Relaxed structures: Fm-3m MgO(100) on I-42d CuAlTe2(001)

4 cells of MgO(100) on 1 of CuAlTe2(001), with [01-1] along [100]; the film is strained by +1.7% and +1.7% in the plane and −0.7% along its normal. The learned potential PET-MAD placed the film on the substrate, for up to three pairs of terminations. DFT then relaxed up to 6 Å on each side of the interface, with the rest of the substrate held and the rest of the film rigid, and the same atoms of each slab alone.

The interface (7 Al, 7 Cu, 36 Mg, 36 O and 14 Te atoms), relaxed in r2SCAN+rVV10:
100
Lattice="6.0173 0 0 0 6.0173 0 0 0 56" pbc="T T F"
Te 4.414 4.869 7.362
Cu 3.63 3.642 9.36
Al 5.474 5.573 9.455
Te 4.419 1.603 10.724
Te 1.518 4.511 10.681
Al 0.026 3.001 12.228
Cu 2.993 6.016 12.18
Te 1.504 1.451 13.71
Te 4.513 4.566 13.71
Cu 0 0 15.205
Al 3.009 3.009 15.205
Te 4.566 1.504 16.7
Te 1.451 4.513 16.7
Al 3.009 0 18.195
Cu 0 3.009 18.195
Te 1.504 1.558 19.69
Te 4.513 4.459 19.69
Al 0 0 21.185
Cu 3.009 3.009 21.185
Te 4.459 1.504 22.68
Te 1.558 4.513 22.68
Cu 3.022 0.012 24.213
Al 0.019 2.968 24.158
Te 1.529 1.498 25.734
Te 4.634 4.597 25.66
Al 2.549 3.609 26.927
Cu 0.624 5.389 27.029
Te 2.055 4.865 29.005
Mg 1.172 0.929 32.019
Mg 4.191 0.926 32.015
O 2.685 2.422 31.984
O 5.688 2.423 31.983
Mg 1.166 3.919 31.995
Mg 4.192 3.925 32.015
O 2.684 5.437 31.982
O 5.687 5.439 31.985
O 1.179 0.922 34.087
O 4.186 0.921 34.088
Mg 2.683 2.427 34.076
Mg 5.691 2.427 34.079
O 1.178 3.931 34.082
O 4.186 3.931 34.086
Mg 2.681 5.433 34.08
Mg 5.692 5.435 34.075
Mg 1.179 0.923 36.163
Mg 4.188 0.923 36.163
O 2.684 2.428 36.165
O 5.692 2.427 36.164
Mg 1.179 3.932 36.162
Mg 4.188 3.932 36.163
O 2.683 5.436 36.165
O 5.693 5.436 36.164
O 1.18 0.924 38.245
O 4.188 0.924 38.245
Mg 2.684 2.428 38.245
Mg 5.693 2.428 38.245
O 1.18 3.932 38.245
O 4.188 3.932 38.245
Mg 2.684 5.436 38.245
Mg 5.693 5.436 38.245
Mg 1.18 0.924 40.323
Mg 4.188 0.924 40.323
O 2.684 2.428 40.323
O 5.693 2.428 40.323
Mg 1.18 3.932 40.323
Mg 4.188 3.932 40.323
O 2.684 5.436 40.323
O 5.693 5.436 40.323
O 1.18 0.924 42.401
O 4.188 0.924 42.401
Mg 2.684 2.428 42.401
Mg 5.693 2.428 42.401
O 1.18 3.932 42.401
O 4.188 3.932 42.401
Mg 2.684 5.436 42.401
Mg 5.693 5.436 42.401
Mg 1.177 0.923 44.482
Mg 4.186 0.923 44.482
O 2.682 2.427 44.466
O 5.691 2.427 44.466
Mg 1.177 3.932 44.482
Mg 4.186 3.932 44.482
O 2.682 5.436 44.466
O 5.691 5.436 44.466
O 1.177 0.923 46.542
O 4.186 0.923 46.542
O 1.177 3.932 46.542
O 4.186 3.932 46.542
Mg 2.682 2.428 46.56
Mg 5.691 2.428 46.56
Mg 2.682 5.437 46.56
Mg 5.691 5.437 46.56
Mg 1.177 0.923 48.63
Mg 4.186 0.923 48.63
Mg 1.177 3.932 48.63
Mg 4.186 3.932 48.63
O 2.682 2.428 48.651
O 5.691 2.428 48.651
O 2.682 5.436 48.651
O 5.691 5.436 48.651

The strained slab of Fm-3m MgO(100) alone (36 Mg and 36 O atoms), relaxed in r2SCAN+rVV10:
72
Lattice="6.0173 0 0 0 6.0173 0 0 0 30.24" pbc="T T F"
Mg 1.197 0.936 6.817
Mg 4.206 0.936 6.817
O 2.702 2.441 6.774
O 5.71 2.441 6.774
Mg 1.197 3.945 6.817
Mg 4.206 3.945 6.817
O 2.702 5.449 6.774
O 5.71 5.449 6.774
O 1.197 0.936 8.883
O 4.206 0.936 8.883
Mg 2.702 2.441 8.875
Mg 5.71 2.441 8.875
O 1.197 3.945 8.883
O 4.206 3.945 8.883
Mg 2.702 5.449 8.875
Mg 5.71 5.449 8.875
Mg 1.197 0.936 10.961
Mg 4.206 0.936 10.961
O 2.702 2.441 10.96
O 5.71 2.441 10.96
Mg 1.197 3.945 10.961
Mg 4.206 3.945 10.961
O 2.702 5.449 10.96
O 5.71 5.449 10.96
O 1.198 0.936 13.042
O 4.206 0.936 13.042
Mg 2.702 2.441 13.042
Mg 5.711 2.441 13.042
O 1.198 3.945 13.042
O 4.206 3.945 13.042
Mg 2.702 5.449 13.042
Mg 5.711 5.449 13.042
Mg 1.198 0.936 15.12
Mg 4.206 0.936 15.12
O 2.702 2.441 15.12
O 5.711 2.441 15.12
Mg 1.198 3.945 15.12
Mg 4.206 3.945 15.12
O 2.702 5.449 15.12
O 5.711 5.449 15.12
O 1.198 0.936 17.198
O 4.206 0.936 17.198
Mg 2.702 2.441 17.198
Mg 5.711 2.441 17.198
O 1.198 3.945 17.198
O 4.206 3.945 17.198
Mg 2.702 5.449 17.198
Mg 5.711 5.449 17.198
Mg 1.195 0.936 19.279
Mg 4.204 0.936 19.279
O 2.7 2.44 19.263
O 5.709 2.44 19.263
Mg 1.195 3.945 19.279
Mg 4.204 3.945 19.279
O 2.7 5.449 19.263
O 5.709 5.449 19.263
O 1.195 0.936 21.339
O 4.204 0.936 21.339
O 1.195 3.944 21.339
O 4.204 3.944 21.339
Mg 2.7 2.441 21.358
Mg 5.709 2.441 21.358
Mg 2.7 5.45 21.358
Mg 5.709 5.45 21.358
Mg 1.195 0.936 23.427
Mg 4.204 0.936 23.427
O 2.7 2.44 23.448
O 5.709 2.44 23.448
Mg 1.195 3.945 23.427
Mg 4.204 3.945 23.427
O 2.7 5.449 23.448
O 5.709 5.449 23.448
